Relaxed point defects in Zr7O11N2 (P1)

Each is one defect in a periodic cell, named by the atoms that it adds and removes. Nearby atoms may have rearranged, and its site needn't be the most stable one. Unless it was free, the lattice is the bulk crystal's, which may come from another functional.

Sn in place of one Zr atom (N8O44SnZr27, charge +1, atomic moments summing to 0.7 μB), relaxed in HSE06:
80
Lattice="5.6535 -1.7176 -7.5088 5.6558 -7.7042 0.0214 -10.5047 -7.7318 -0.0679" pbc="T T T"
Zr 0.576 -11.675 -7.232
Zr 2.984 -3.946 -7.229
O -0.493 -8.208 -7.136
O 7.605 -8.204 -7.084
O 6.875 -5.646 -6.972
O 4.444 -13.349 -6.935
O -3.381 -10.781 -6.731
O 4.681 -10.759 -6.657
O -3.286 -8.15 -6.702
O 4.838 -8.111 -6.631
O 1.946 -13.236 -6.371
O 4.372 -5.501 -6.322
Zr -1.855 -14.4 -6.22
Zr 0.556 -6.698 -6.184
O -0.239 -15.861 -6.145
O 2.234 -10.739 -6.072
O 2.211 -8.16 -6.107
O 4.685 -2.983 -6.107
Zr -1.772 -9.45 -5.779
Zr 6.337 -9.475 -5.772
O -0.208 -10.78 -5.51
O 2.271 -3.064 -5.512
Zr 3.578 -12.196 -5.387
Zr 6.005 -4.474 -5.394
Zr -4.37 -7.119 -5.032
Zr 3.761 -7.1 -4.996
O -0.328 -13.56 -4.934
O 2.112 -5.86 -4.915
O -2.837 -13.292 -4.649
O -0.398 -5.588 -4.58
Zr 1.386 -9.665 -4.47
O -0.179 -8.255 -4.534
O 7.856 -8.261 -4.492
Zr 3.859 -1.913 -4.449
O 5.777 -10.79 -4.214
O -2.422 -10.731 -4.214
O -2.749 -8.251 -4.234
O 5.207 -8.36 -4.118
O 5.183 -5.798 -3.885
O -2.905 -5.73 -3.9
O -5.051 -10.98 -3.776
O 3.116 -10.817 -3.675
Zr -1.22 -12.341 -3.518
N -5.318 -8.356 -3.474
Zr 1.278 -4.674 -3.497
N 2.488 -8.11 -3.421
Zr -1.269 -7.001 -3.139
Zr 6.801 -6.994 -3.132
O 0.628 -10.685 -2.816
Zr -3.639 -9.578 -2.807
O 3.033 -2.962 -2.792
Zr 4.838 -9.808 -2.608
O 0.5 -13.262 -2.341
O 2.907 -5.503 -2.277
N -2.085 -13.9 -2.187
Zr -5.916 -12.167 -2.211
Zr -3.5 -4.41 -2.193
N 0.382 -6.165 -2.106
O -1.746 -11.285 -1.8
O -1.529 -8.591 -1.782
O 0.591 -3.472 -1.817
O 0.895 -0.904 -1.771
Zr -5.887 -7.299 -1.618
Sn 2.159 -7.264 -1.521
O -4.676 -13.727 -1.399
O -4.227 -11.129 -1.378
O -2.241 -6.012 -1.363
O -1.79 -3.467 -1.301
N 3.903 -8.48 -1.058
N -4.159 -8.476 -0.999
Zr -0.242 -10.249 -0.825
Zr 2.237 -2.54 -0.806
Zr -2.839 -12.595 -0.634
Zr -0.415 -4.912 -0.581
O -6.81 -8.842 -0.528
O 1.241 -8.794 -0.43
N -6.65 -11.486 -0.232
N -4.245 -3.756 -0.215
Zr -2.458 -7.727 -0.035
Zr 5.622 -7.696 -0.004

Sn in place of one Zr atom (N8O44SnZr27), relaxed in HSE06:
80
Lattice="5.6535 -1.7176 -7.5088 5.6558 -7.7042 0.0214 -10.5047 -7.7318 -0.0679" pbc="T T T"
Zr 0.563 -11.665 -7.231
Zr 2.993 -3.948 -7.205
O -0.478 -8.226 -7.124
O 7.592 -8.211 -7.081
O 4.438 -13.373 -6.945
O 6.864 -5.652 -6.936
O -3.382 -10.788 -6.722
O 4.696 -10.778 -6.667
O -3.269 -8.136 -6.694
O 4.81 -8.13 -6.651
O 1.933 -13.223 -6.372
O 4.367 -5.506 -6.346
Zr -1.863 -14.414 -6.217
Zr 0.556 -6.687 -6.18
O -0.229 -15.864 -6.14
O 2.253 -10.709 -6.075
O 2.197 -8.141 -6.124
O 4.682 -2.996 -6.061
Zr -1.764 -9.463 -5.776
Zr 6.328 -9.447 -5.745
O -0.203 -10.785 -5.519
O 2.23 -3.082 -5.487
Zr 3.558 -12.215 -5.402
Zr 5.99 -4.495 -5.38
Zr -4.361 -7.129 -5.024
Zr 3.714 -7.116 -4.974
O -0.327 -13.57 -4.928
O 2.097 -5.847 -4.911
O -2.833 -13.29 -4.635
O -0.408 -5.552 -4.586
O -0.158 -8.243 -4.517
O 7.915 -8.244 -4.477
Zr 1.444 -9.61 -4.446
Zr 3.87 -1.907 -4.433
O -2.399 -10.735 -4.207
O 5.707 -10.708 -4.161
O -2.74 -8.28 -4.237
O 5.325 -8.275 -4.199
O -2.915 -5.785 -3.915
O 5.175 -5.78 -3.876
O -5.029 -10.976 -3.752
O 3.077 -10.948 -3.708
Zr -1.211 -12.342 -3.52
N -5.306 -8.356 -3.468
Zr 1.243 -4.602 -3.507
N 2.76 -8.322 -3.419
Zr -1.26 -7.005 -3.146
Zr 6.807 -6.992 -3.113
O 0.636 -10.667 -2.809
Zr -3.625 -9.589 -2.796
O 3.037 -2.968 -2.797
Zr 4.485 -9.59 -2.747
O 0.496 -13.26 -2.34
O 2.923 -5.538 -2.318
N -2.072 -13.893 -2.172
Zr -5.928 -12.167 -2.205
Zr -3.498 -4.43 -2.184
N 0.392 -6.208 -2.128
O -1.756 -11.273 -1.804
O -1.54 -8.588 -1.781
O 0.647 -3.554 -1.789
O 0.866 -0.881 -1.767
Zr -5.883 -7.305 -1.606
Sn 2.172 -7.295 -1.577
O -4.67 -13.717 -1.393
O -4.233 -11.126 -1.365
O -2.227 -5.987 -1.377
O -1.804 -3.397 -1.332
N -4.156 -8.472 -0.996
N 3.901 -8.43 -0.95
Zr -0.23 -10.257 -0.833
Zr 2.19 -2.549 -0.812
Zr -2.845 -12.595 -0.639
O -6.817 -8.848 -0.551
Zr -0.41 -4.884 -0.607
O 1.259 -8.821 -0.489
N -6.67 -11.49 -0.236
N -4.247 -3.77 -0.211
Zr -2.438 -7.725 -0.03
Zr 5.624 -7.707 0.002

Sn in place of one Zr atom (N8O44SnZr27, charge -1, atomic moments summing to 0.7 μB), relaxed in HSE06:
80
Lattice="5.6535 -1.7176 -7.5088 5.6558 -7.7042 0.0214 -10.5047 -7.7318 -0.0679" pbc="T T T"
Zr 0.596 -11.725 -7.209
O -0.507 -8.191 -7.153
Zr 2.979 -3.962 -7.175
O 7.566 -8.216 -7.029
O 6.863 -5.664 -6.986
O 4.43 -13.278 -6.883
O -3.411 -10.815 -6.7
O 4.726 -10.693 -6.733
O -3.248 -8.182 -6.698
O 4.784 -8.098 -6.662
O 1.793 -13.342 -6.47
O 4.374 -5.501 -6.346
Zr -1.854 -14.404 -6.198
Zr 0.569 -6.727 -6.21
O -0.218 -15.852 -6.147
O 2.168 -8.191 -6.135
O 4.647 -2.986 -6.052
O 2.323 -10.792 -6.044
Zr -1.733 -9.476 -5.772
Zr 6.36 -9.445 -5.849
O -0.159 -10.791 -5.531
Zr 5.964 -4.511 -5.407
O 2.2 -3.081 -5.405
Zr 3.884 -12 -5.22
Zr 1.337 -14.79 -5.036
Zr 3.746 -7.161 -4.979
O 2.126 -5.876 -4.955
O -0.342 -13.577 -4.913
O -2.848 -13.263 -4.652
O -0.341 -5.722 -4.592
Zr 1.457 -9.647 -4.461
O -0.171 -8.312 -4.524
O 7.976 -8.206 -4.456
Zr 3.884 -1.883 -4.413
O 5.455 -10.942 -4.311
O -2.344 -10.707 -4.177
O 5.406 -8.373 -4.218
O -2.744 -8.256 -4.246
O -2.855 -5.732 -3.968
O 5.168 -5.834 -3.879
O -5.005 -11.005 -3.781
O 3.012 -10.922 -3.62
Zr -1.212 -12.361 -3.494
N -5.284 -8.361 -3.457
N 2.809 -8.339 -3.458
Zr 1.211 -4.703 -3.502
Zr -1.293 -7.012 -3.153
Zr 6.817 -7.003 -3.113
O 0.601 -10.685 -2.798
Zr -3.621 -9.574 -2.796
Zr 4.481 -9.576 -2.702
O 3.12 -2.867 -2.731
O 0.506 -13.304 -2.36
O 2.892 -5.474 -2.37
N -2.073 -13.913 -2.182
Zr -5.919 -12.16 -2.218
Zr -3.518 -4.45 -2.171
N 0.366 -6.193 -2.122
O 0.642 -3.495 -1.875
O -1.736 -11.328 -1.768
O -1.579 -8.625 -1.805
O 0.872 -0.861 -1.755
Zr -5.912 -7.337 -1.616
Sn 2.178 -7.306 -1.598
O -4.68 -13.71 -1.38
O -4.219 -11.118 -1.408
O -2.277 -6.034 -1.382
O -1.81 -3.421 -1.307
N -4.177 -8.494 -0.969
N 3.898 -8.459 -0.95
Zr -0.238 -10.272 -0.828
Zr 2.2 -2.546 -0.818
Zr -2.856 -12.58 -0.588
Zr -0.424 -4.867 -0.644
O -6.845 -8.831 -0.488
O 1.273 -8.848 -0.389
N -6.666 -11.504 -0.239
N -4.257 -3.795 -0.225
Zr -2.469 -7.736 -0.04
Zr 5.623 -7.713 0.016

Sn in place of one Zr atom (N8O44SnZr27, charge -2), loosely relaxed in HSE06:
80
Lattice="5.6535 -1.7176 -7.5088 5.6558 -7.7042 0.0214 -10.5047 -7.7318 -0.0679" pbc="T T T"
Zr 0.571 -11.723 -7.196
O -0.479 -8.242 -7.151
Zr 3.001 -3.974 -7.151
O 4.439 -13.338 -6.964
O 6.84 -5.667 -7.028
O 4.633 -10.752 -6.813
O -3.43 -10.822 -6.667
O -3.24 -8.163 -6.731
O 7.482 -8.215 -6.705
O 4.749 -8.123 -6.681
O 1.905 -13.257 -6.396
O 4.362 -5.501 -6.344
O -0.203 -15.843 -6.153
O 2.16 -8.204 -6.155
Zr 0.574 -6.756 -6.239
Zr -1.862 -14.407 -6.14
O 2.286 -10.751 -6.052
O 4.62 -2.974 -6.009
Zr 6.253 -9.591 -5.903
Zr -1.716 -9.501 -5.818
O -0.158 -10.834 -5.479
Zr 5.945 -4.515 -5.4
Zr 3.711 -12.121 -5.322
O 2.18 -3.098 -5.264
Zr -4.307 -7.121 -5.068
Zr 3.768 -7.188 -4.995
O 2.089 -5.94 -4.98
O -0.311 -13.574 -4.881
O -2.848 -13.222 -4.66
O -0.417 -5.756 -4.682
Zr 1.466 -9.644 -4.462
O -0.139 -8.321 -4.509
O 5.332 -10.988 -4.411
Zr -6.599 -9.566 -4.432
O -2.709 -8.273 -4.301
O -2.328 -10.696 -4.192
O 5.503 -8.42 -4.207
O 8.202 -8.056 -4.232
O 5.165 -5.869 -3.893
O -2.89 -5.778 -3.944
O -4.966 -11.024 -3.77
O 2.96 -10.997 -3.639
Zr 1.122 -4.676 -3.615
Zr -1.197 -12.321 -3.502
N 2.905 -8.411 -3.531
N -5.178 -8.338 -3.467
Zr -1.299 -7.018 -3.175
Zr 6.838 -7.005 -3.092
O 0.584 -10.693 -2.791
Zr 4.475 -9.668 -2.761
Zr -3.561 -9.586 -2.797
O 2.838 -5.163 -2.606
O 3.308 -2.607 -2.574
O -5.182 -5.613 -2.328
N -2.073 -13.839 -2.155
Zr -5.923 -12.13 -2.214
N 0.261 -6.046 -2.19
Zr -3.534 -4.488 -2.164
O 0.629 -3.39 -1.965
O -1.602 -8.615 -1.851
O -1.779 -11.256 -1.801
O 1.02 -0.784 -1.686
Zr -5.943 -7.37 -1.645
Sn 2.283 -7.229 -1.602
O -4.723 -13.701 -1.381
O -4.22 -11.102 -1.37
O -2.321 -6.066 -1.39
O -1.836 -3.499 -1.331
N -4.214 -8.507 -0.973
N 4.041 -8.676 -0.947
Zr -0.224 -10.294 -0.843
Zr 2.198 -2.525 -0.816
Zr -0.423 -4.848 -0.667
Zr -2.864 -12.57 -0.625
O -6.859 -8.801 -0.368
O 1.283 -8.885 -0.26
N -6.663 -11.507 -0.204
N -4.253 -3.81 -0.237
Zr -2.514 -7.732 -0.073
Zr -0.031 -0.034 0
